Relaxed structures from a DFT study of CF3COOH adsorbed on Si0.5Ge0.5(100)-(2×1), with one H on each dimer atom

They can include metastable forms and reference structures, such as a clean host or a free molecule. Learned potentials proposed many of the starting structures, and made any amorphous part.

A slab (C2F3Ge28H25O2Si28), relaxed in r2SCAN+rVV10 with the first 32 atoms held:
88
Lattice="11.0667 0 0 0 11.0667 0 0 0 32" pbc="T T F"
H 3.598 0.842 5.015
H 9.121 0.841 5.006
H 4.704 1.916 5.021
H 10.257 1.954 5.036
H 0.807 3.582 5.037
H 6.372 3.599 5.017
H 1.93 4.685 5.029
H 7.483 4.721 5.046
H 9.133 6.326 5.044
H 3.584 6.371 5
H 4.724 7.489 5.036
H 10.237 7.505 5.044
H 0.831 9.102 5.049
H 6.342 9.119 5.042
H 1.928 10.234 5.017
H 7.467 10.225 5.018
Ge 2.767 0 5.959
Ge 8.3 0 5.959
Si 0 2.767 5.959
Ge 5.533 2.767 5.959
Ge 2.767 5.533 5.959
Si 8.3 5.533 5.959
Si 0 8.3 5.959
Si 5.533 8.3 5.959
Si 1.383 1.383 7.343
Ge 6.917 1.383 7.343
Si 4.15 4.15 7.343
Ge 9.683 4.15 7.343
Si 1.383 6.917 7.343
Si 6.917 6.917 7.343
Ge 4.15 9.683 7.343
Ge 9.683 9.683 7.343
Si 2.725 2.807 8.677
Si 0.052 5.512 8.704
Ge 5.532 5.533 8.721
Ge 2.752 8.276 8.74
Si 8.258 8.303 8.688
Si 5.549 11.049 8.715
Ge 11.065 0.046 8.759
Ge 8.332 2.741 8.786
Ge 4.118 1.386 9.988
Ge 9.669 6.902 9.985
Si 1.37 4.13 10.14
Si 6.932 4.162 10.06
Si 1.394 9.7 10.053
Si 9.72 1.404 10.227
Ge 4.154 6.91 10.221
Ge 6.906 9.668 10.166
Ge 5.532 2.781 11.372
Si 8.286 5.54 11.351
Ge 11.058 8.323 11.364
Si 2.768 11.052 11.352
Si 0.04 2.768 11.585
Ge 2.72 5.494 11.634
Si 5.528 8.302 11.626
Ge 8.347 11.062 11.626
Si 1.458 1.28 12.82
Si 6.991 6.849 12.819
Si 4.077 9.763 12.831
Ge 6.836 1.435 12.923
Ge 9.641 4.248 12.858
Ge 1.277 6.989 12.944
Si 9.782 9.616 12.902
Ge 4.214 4.073 12.968
Si 5.014 0.432 14.095
Ge 3.277 2.139 14.135
Si 6.09 5.07 14.076
Si 10.503 6.075 14.143
Ge 8.783 7.799 14.102
Ge 2.264 8.874 14.131
Si 0.51 10.591 14.074
Ge 7.792 3.313 14.155
H 5.361 0.025 15.488
O 2.534 5.358 15.542
H 5.809 5.534 15.48
H 8.341 8.171 15.526
H 0.162 11.011 15.464
H 2.87 2.407 15.592
H 8.179 2.99 15.608
H 10.776 5.718 15.558
H 2.669 8.545 15.576
C 2.759 4.805 16.584
H 4.613 5.042 16.567
F 0.706 3.631 16.681
O 3.939 4.653 17.163
C 1.625 4.213 17.455
F 1.035 5.214 18.127
F 2.064 3.317 18.336

A slab (C2F3Ge28H25O2Si28), relaxed in r2SCAN+rVV10 with the first 32 atoms held:
88
Lattice="11.0667 0 0 0 11.0667 0 0 0 32" pbc="T T F"
H 3.598 0.842 5.015
H 9.121 0.841 5.006
H 4.704 1.916 5.021
H 10.257 1.954 5.036
H 0.807 3.582 5.037
H 6.372 3.599 5.017
H 1.93 4.685 5.029
H 7.483 4.721 5.046
H 9.133 6.326 5.044
H 3.584 6.371 5
H 4.724 7.489 5.036
H 10.237 7.505 5.044
H 0.831 9.102 5.049
H 6.342 9.119 5.042
H 1.928 10.234 5.017
H 7.467 10.225 5.018
Ge 2.767 0 5.959
Ge 8.3 0 5.959
Si 0 2.767 5.959
Ge 5.533 2.767 5.959
Ge 2.767 5.533 5.959
Si 8.3 5.533 5.959
Si 0 8.3 5.959
Si 5.533 8.3 5.959
Si 1.383 1.383 7.343
Ge 6.917 1.383 7.343
Si 4.15 4.15 7.343
Ge 9.683 4.15 7.343
Si 1.383 6.917 7.343
Si 6.917 6.917 7.343
Ge 4.15 9.683 7.343
Ge 9.683 9.683 7.343
Si 2.724 2.808 8.675
Si 0.051 5.513 8.702
Ge 5.533 5.532 8.722
Ge 2.754 8.275 8.741
Si 8.259 8.303 8.688
Si 5.549 11.048 8.713
Ge 11.063 0.045 8.761
Ge 8.331 2.741 8.787
Ge 4.121 1.389 9.983
Ge 9.667 6.899 9.986
Si 1.369 4.131 10.137
Si 6.931 4.162 10.063
Si 1.394 9.697 10.053
Si 9.714 1.4 10.229
Ge 4.158 6.913 10.223
Ge 6.906 9.667 10.166
Si 2.767 11.057 11.343
Ge 5.528 2.782 11.374
Si 8.283 5.542 11.354
Ge 11.056 8.319 11.367
Si 0.034 2.769 11.577
Ge 2.731 5.487 11.63
Si 5.538 8.3 11.632
Ge 8.336 11.061 11.633
Si 1.461 1.291 12.805
Si 6.99 6.837 12.836
Si 4.092 9.782 12.82
Ge 6.827 1.439 12.932
Ge 9.632 4.24 12.855
Ge 1.278 6.971 12.942
Si 9.773 9.606 12.905
Ge 4.218 4.072 12.972
Si 4.993 0.455 14.107
Ge 3.25 2.163 14.149
Si 6.071 5.078 14.11
Ge 8.791 7.784 14.118
Ge 2.249 8.898 14.076
Si 0.495 10.61 14.054
Ge 7.778 3.322 14.162
Si 10.513 6.051 14.151
H 5.342 0.024 15.493
H 5.763 5.519 15.502
H 8.357 8.161 15.543
H 0.175 11.008 15.457
H 2.789 2.447 15.579
H 8.184 2.984 15.606
H 10.833 5.658 15.552
H 2.645 8.642 15.556
O 2.678 5.343 15.681
H 3.294 7.456 16.49
C 3.193 5.603 16.734
O 3.548 6.798 17.174
F 4.535 3.739 17.272
C 3.535 4.493 17.756
F 2.469 3.708 17.933
F 3.91 4.971 18.94

A slab (C2F3Ge28H25O2Si28), relaxed in r2SCAN+rVV10 with the first 32 atoms held:
88
Lattice="11.0667 0 0 0 11.0667 0 0 0 32" pbc="T T F"
H 3.598 0.842 5.015
H 9.121 0.841 5.006
H 4.704 1.916 5.021
H 10.257 1.954 5.036
H 0.807 3.582 5.037
H 6.372 3.599 5.017
H 1.93 4.685 5.029
H 7.483 4.721 5.046
H 9.133 6.326 5.044
H 3.584 6.371 5
H 4.724 7.489 5.036
H 10.237 7.505 5.044
H 0.831 9.102 5.049
H 6.342 9.119 5.042
H 1.928 10.234 5.017
H 7.467 10.225 5.018
Ge 2.767 0 5.959
Ge 8.3 0 5.959
Si 0 2.767 5.959
Ge 5.533 2.767 5.959
Ge 2.767 5.533 5.959
Si 8.3 5.533 5.959
Si 0 8.3 5.959
Si 5.533 8.3 5.959
Si 1.383 1.383 7.343
Ge 6.917 1.383 7.343
Si 4.15 4.15 7.343
Ge 9.683 4.15 7.343
Si 1.383 6.917 7.343
Si 6.917 6.917 7.343
Ge 4.15 9.683 7.343
Ge 9.683 9.683 7.343
Si 2.725 2.806 8.674
Si 0.049 5.512 8.702
Ge 5.535 5.531 8.721
Ge 2.753 8.278 8.741
Si 8.26 8.304 8.688
Si 5.552 11.047 8.714
Ge 11.062 0.046 8.761
Ge 8.332 2.739 8.788
Ge 4.122 1.385 9.984
Ge 9.667 6.902 9.986
Si 1.363 4.123 10.133
Si 6.934 4.161 10.063
Si 1.391 9.699 10.055
Si 9.712 1.395 10.234
Ge 4.164 6.919 10.218
Ge 6.916 9.675 10.17
Si 2.765 11.059 11.347
Ge 5.54 2.769 11.372
Si 8.281 5.546 11.355
Ge 11.046 8.329 11.367
Si 0.033 2.76 11.583
Ge 2.725 5.49 11.605
Si 5.548 8.307 11.627
Ge 8.349 11.056 11.656
Si 1.454 1.278 12.822
Si 6.995 6.849 12.839
Si 4.08 9.764 12.812
Ge 4.221 4.08 12.936
Ge 9.633 4.242 12.851
Ge 1.285 6.979 12.916
Si 9.789 9.607 12.936
Ge 6.841 1.441 12.954
Si 4.97 0.463 14.072
Ge 3.244 2.189 14.138
Si 6.049 5.098 14.099
Si 10.527 6.049 14.136
Ge 8.802 7.781 14.131
Ge 2.281 8.86 14.106
Si 0.535 10.572 14.08
Ge 7.761 3.358 14.155
O 8.521 0.155 15.544
H 5.706 5.506 15.494
H 10.872 5.644 15.53
H 2.699 8.518 15.545
H 0.263 10.956 15.489
H 5.257 11.065 15.475
H 2.834 2.51 15.584
H 8.149 3.079 15.616
H 8.37 8.134 15.562
H 6.44 0.46 16.569
C 8.3 0.634 16.624
F 10.299 1.877 16.837
O 7.118 0.786 17.198
C 9.446 1.125 17.539
F 10.112 0.059 18.006
F 9.013 1.837 18.577

A slab (C2F3Ge28H25O2Si28), relaxed in r2SCAN+rVV10 with the first 32 atoms held:
88
Lattice="11.0667 0 0 0 11.0667 0 0 0 32" pbc="T T F"
H 3.598 0.842 5.015
H 9.121 0.841 5.006
H 4.704 1.916 5.021
H 10.257 1.954 5.036
H 0.807 3.582 5.037
H 6.372 3.599 5.017
H 1.93 4.685 5.029
H 7.483 4.721 5.046
H 9.133 6.326 5.044
H 3.584 6.371 5
H 4.724 7.489 5.036
H 10.237 7.505 5.044
H 0.831 9.102 5.049
H 6.342 9.119 5.042
H 1.928 10.234 5.017
H 7.467 10.225 5.018
Ge 2.767 0 5.959
Ge 8.3 0 5.959
Si 0 2.767 5.959
Ge 5.533 2.767 5.959
Ge 2.767 5.533 5.959
Si 8.3 5.533 5.959
Si 0 8.3 5.959
Si 5.533 8.3 5.959
Si 1.383 1.383 7.343
Ge 6.917 1.383 7.343
Si 4.15 4.15 7.343
Ge 9.683 4.15 7.343
Si 1.383 6.917 7.343
Si 6.917 6.917 7.343
Ge 4.15 9.683 7.343
Ge 9.683 9.683 7.343
Si 2.725 2.808 8.676
Si 0.052 5.512 8.703
Ge 5.531 5.534 8.721
Ge 2.752 8.278 8.742
Si 8.258 8.303 8.688
Si 5.549 11.049 8.715
Ge 11.065 0.045 8.76
Ge 8.332 2.741 8.787
Ge 4.117 1.385 9.988
Ge 9.669 6.903 9.983
Si 1.371 4.13 10.139
Si 6.93 4.162 10.058
Si 1.394 9.701 10.057
Si 9.717 1.401 10.228
Ge 4.155 6.915 10.222
Ge 6.905 9.667 10.167
Si 8.283 5.542 11.346
Ge 5.531 2.78 11.371
Ge 11.057 8.321 11.367
Si 2.767 11.055 11.356
Si 0.04 2.766 11.58
Ge 2.721 5.497 11.632
Si 5.528 8.307 11.632
Ge 8.343 11.059 11.63
Si 1.457 1.284 12.823
Ge 9.639 4.246 12.845
Si 6.995 6.851 12.821
Si 4.075 9.77 12.838
Ge 6.83 1.433 12.926
Ge 1.279 6.988 12.947
Si 9.781 9.612 12.906
Ge 4.213 4.075 12.965
Si 5.002 0.445 14.106
Ge 3.264 2.158 14.147
Ge 7.794 3.312 14.148
Si 6.093 5.067 14.069
Si 10.508 6.059 14.14
Ge 8.791 7.791 14.109
Ge 2.262 8.876 14.135
Si 0.508 10.592 14.075
H 5.354 0.033 15.497
H 5.821 5.525 15.477
H 10.787 5.667 15.545
H 8.347 8.159 15.533
H 0.159 11.011 15.464
H 2.844 2.464 15.593
H 8.184 2.994 15.601
O 2.585 5.491 15.632
H 2.666 8.55 15.581
H 4.682 5.026 16.556
C 2.82 5.035 16.718
F 0.859 3.793 17.136
O 4.013 4.779 17.23
C 1.682 4.683 17.704
F 0.979 5.791 17.973
F 2.122 4.175 18.852

A slab (C2F3Ge28H25O2Si28), relaxed in r2SCAN+rVV10 with the first 32 atoms held:
88
Lattice="11.0667 0 0 0 11.0667 0 0 0 32" pbc="T T F"
H 3.598 0.842 5.015
H 9.121 0.841 5.006
H 4.704 1.916 5.021
H 10.257 1.954 5.036
H 0.807 3.582 5.037
H 6.372 3.599 5.017
H 1.93 4.685 5.029
H 7.483 4.721 5.046
H 9.133 6.326 5.044
H 3.584 6.371 5
H 4.724 7.489 5.036
H 10.237 7.505 5.044
H 0.831 9.102 5.049
H 6.342 9.119 5.042
H 1.928 10.234 5.017
H 7.467 10.225 5.018
Ge 2.767 0 5.959
Ge 8.3 0 5.959
Si 0 2.767 5.959
Ge 5.533 2.767 5.959
Ge 2.767 5.533 5.959
Si 8.3 5.533 5.959
Si 0 8.3 5.959
Si 5.533 8.3 5.959
Si 1.383 1.383 7.343
Ge 6.917 1.383 7.343
Si 4.15 4.15 7.343
Ge 9.683 4.15 7.343
Si 1.383 6.917 7.343
Si 6.917 6.917 7.343
Ge 4.15 9.683 7.343
Ge 9.683 9.683 7.343
Si 2.725 2.806 8.673
Si 0.047 5.514 8.701
Ge 5.534 5.534 8.722
Ge 2.754 8.279 8.743
Si 8.256 8.303 8.688
Si 5.549 11.047 8.715
Ge 11.065 0.045 8.761
Ge 8.334 2.74 8.788
Ge 4.118 1.386 9.986
Ge 9.66 6.898 9.986
Si 1.367 4.128 10.127
Si 6.937 4.165 10.06
Si 1.397 9.703 10.059
Si 9.715 1.395 10.23
Ge 4.167 6.923 10.223
Ge 6.902 9.663 10.168
Ge 5.544 2.773 11.364
Si 8.278 5.543 11.365
Ge 11.05 8.323 11.357
Si 2.773 11.057 11.361
Si 0.042 2.765 11.574
Ge 2.726 5.494 11.604
Ge 8.339 11.049 11.631
Si 5.539 8.307 11.651
Si 1.456 1.289 12.82
Ge 9.644 4.235 12.847
Ge 6.833 1.426 12.93
Ge 4.224 4.084 12.938
Si 6.992 6.844 12.861
Ge 1.285 6.987 12.919
Si 9.776 9.6 12.909
Si 4.082 9.777 12.85
Si 5.001 0.456 14.123
Ge 3.265 2.179 14.135
Ge 7.806 3.297 14.148
Si 6.096 5.038 14.103
Si 10.531 6.046 14.135
Ge 8.808 7.778 14.137
Ge 2.249 8.885 14.116
Si 0.498 10.596 14.064
H 3.919 6.221 15.416
H 5.346 0.061 15.518
H 10.883 5.644 15.528
H 0.158 11.004 15.458
H 2.838 2.535 15.576
H 8.192 2.976 15.6
H 8.401 8.152 15.566
H 2.607 8.551 15.567
O 5.77 5.343 15.707
F 5.527 8.124 15.861
C 4.635 5.98 16.223
H 3.703 4.426 16.85
C 5.092 7.304 16.848
O 4.054 5.238 17.233
F 4.093 7.925 17.481
F 6.092 7.134 17.709

A slab (C2F3Ge28H25O2Si28), relaxed in r2SCAN+rVV10 with the first 32 atoms held:
88
Lattice="11.0667 0 0 0 11.0667 0 0 0 32" pbc="T T F"
H 3.598 0.842 5.015
H 9.121 0.841 5.006
H 4.704 1.916 5.021
H 10.257 1.954 5.036
H 0.807 3.582 5.037
H 6.372 3.599 5.017
H 1.93 4.685 5.029
H 7.483 4.721 5.046
H 9.133 6.326 5.044
H 3.584 6.371 5
H 4.724 7.489 5.036
H 10.237 7.505 5.044
H 0.831 9.102 5.049
H 6.342 9.119 5.042
H 1.928 10.234 5.017
H 7.467 10.225 5.018
Ge 2.767 0 5.959
Ge 8.3 0 5.959
Si 0 2.767 5.959
Ge 5.533 2.767 5.959
Ge 2.767 5.533 5.959
Si 8.3 5.533 5.959
Si 0 8.3 5.959
Si 5.533 8.3 5.959
Si 1.383 1.383 7.343
Ge 6.917 1.383 7.343
Si 4.15 4.15 7.343
Ge 9.683 4.15 7.343
Si 1.383 6.917 7.343
Si 6.917 6.917 7.343
Ge 4.15 9.683 7.343
Ge 9.683 9.683 7.343
Si 2.726 2.806 8.676
Si 0.051 5.512 8.699
Ge 5.533 5.534 8.722
Ge 2.753 8.278 8.742
Si 8.257 8.303 8.688
Si 5.547 11.05 8.715
Ge 11.065 0.044 8.761
Ge 8.334 2.738 8.786
Ge 4.119 1.387 9.992
Ge 9.668 6.9 9.981
Si 1.367 4.128 10.132
Si 6.936 4.162 10.057
Si 1.399 9.704 10.059
Si 9.715 1.396 10.23
Ge 4.163 6.921 10.222
Ge 6.899 9.665 10.168
Si 8.287 5.54 11.349
Ge 5.54 2.781 11.372
Ge 11.052 8.324 11.36
Si 2.775 11.054 11.364
Si 0.042 2.763 11.577
Ge 2.727 5.493 11.612
Si 5.533 8.308 11.645
Ge 8.334 11.055 11.631
Si 1.461 1.288 12.821
Ge 9.639 4.234 12.847
Si 6.992 6.837 12.828
Ge 6.827 1.429 12.936
Ge 1.286 6.991 12.928
Si 9.776 9.609 12.906
Si 4.08 9.771 12.857
Ge 4.218 4.082 12.955
Si 4.995 0.454 14.124
Si 6.1 5.053 14.09
Si 10.529 6.045 14.134
Ge 8.802 7.774 14.107
Ge 2.25 8.888 14.131
Si 0.498 10.598 14.066
Ge 3.258 2.176 14.152
Ge 7.798 3.301 14.159
H 5.352 0.048 15.515
H 10.863 5.653 15.534
H 3.9 6.339 15.542
H 8.376 8.146 15.543
H 0.149 11.01 15.458
H 2.828 2.525 15.585
H 8.19 2.985 15.61
O 5.314 7.756 15.597
H 2.607 8.561 15.586
O 5.782 5.477 15.679
C 4.885 6.494 16.005
H 6.172 7.928 16.011
C 4.714 6.456 17.527
F 4.341 5.245 17.95
F 3.782 7.337 17.915
F 5.868 6.78 18.138

A slab (C2F3Ge28H25O2Si28), relaxed in r2SCAN+rVV10 with the first 32 atoms held:
88
Lattice="11.0667 0 0 0 11.0667 0 0 0 32" pbc="T T F"
H 3.598 0.842 5.015
H 9.121 0.841 5.006
H 4.704 1.916 5.021
H 10.257 1.954 5.036
H 0.807 3.582 5.037
H 6.372 3.599 5.017
H 1.93 4.685 5.029
H 7.483 4.721 5.046
H 9.133 6.326 5.044
H 3.584 6.371 5
H 4.724 7.489 5.036
H 10.237 7.505 5.044
H 0.831 9.102 5.049
H 6.342 9.119 5.042
H 1.928 10.234 5.017
H 7.467 10.225 5.018
Ge 2.767 0 5.959
Ge 8.3 0 5.959
Si 0 2.767 5.959
Ge 5.533 2.767 5.959
Ge 2.767 5.533 5.959
Si 8.3 5.533 5.959
Si 0 8.3 5.959
Si 5.533 8.3 5.959
Si 1.383 1.383 7.343
Ge 6.917 1.383 7.343
Si 4.15 4.15 7.343
Ge 9.683 4.15 7.343
Si 1.383 6.917 7.343
Si 6.917 6.917 7.343
Ge 4.15 9.683 7.343
Ge 9.683 9.683 7.343
Si 2.724 2.805 8.675
Si 0.049 5.513 8.7
Ge 5.534 5.533 8.722
Ge 2.756 8.277 8.741
Si 8.258 8.305 8.688
Si 5.547 11.048 8.714
Ge 11.064 0.046 8.761
Ge 8.332 2.741 8.788
Ge 4.116 1.383 9.989
Ge 9.665 6.898 9.983
Si 1.365 4.128 10.132
Si 6.931 4.161 10.063
Si 1.397 9.7 10.053
Si 9.713 1.398 10.231
Ge 4.164 6.919 10.223
Ge 6.908 9.673 10.168
Ge 5.539 2.767 11.371
Si 8.28 5.544 11.357
Ge 11.056 8.321 11.356
Si 2.767 11.052 11.36
Si 0.034 2.768 11.579
Ge 2.729 5.486 11.61
Si 5.542 8.311 11.637
Ge 8.338 11.064 11.642
Si 1.456 1.294 12.823
Si 6.988 6.842 12.841
Si 4.09 9.775 12.839
Ge 4.222 4.071 12.943
Ge 9.627 4.238 12.856
Ge 1.289 6.979 12.92
Si 9.782 9.606 12.901
Ge 6.832 1.439 12.951
Si 0.537 10.555 14.048
Si 4.996 0.455 14.122
Si 6.054 5.087 14.106
Si 10.529 6.048 14.136
Ge 8.805 7.781 14.112
Ge 2.288 8.853 14.12
Ge 3.258 2.176 14.154
Ge 7.762 3.339 14.168
H 10.352 1.736 15.436
H 5.341 0.037 15.512
H 5.709 5.501 15.498
H 10.866 5.654 15.535
H 8.381 8.161 15.545
H 2.824 2.523 15.586
H 8.156 3.036 15.619
H 2.663 8.53 15.573
O 0.199 10.952 15.643
O 8.977 0.3 15.681
C 10.253 0.783 15.974
H 8.852 10.541 16.169
C 10.389 1.062 17.475
F 0.547 1.494 17.785
F 9.508 1.995 17.86
F 10.142 11.012 18.184
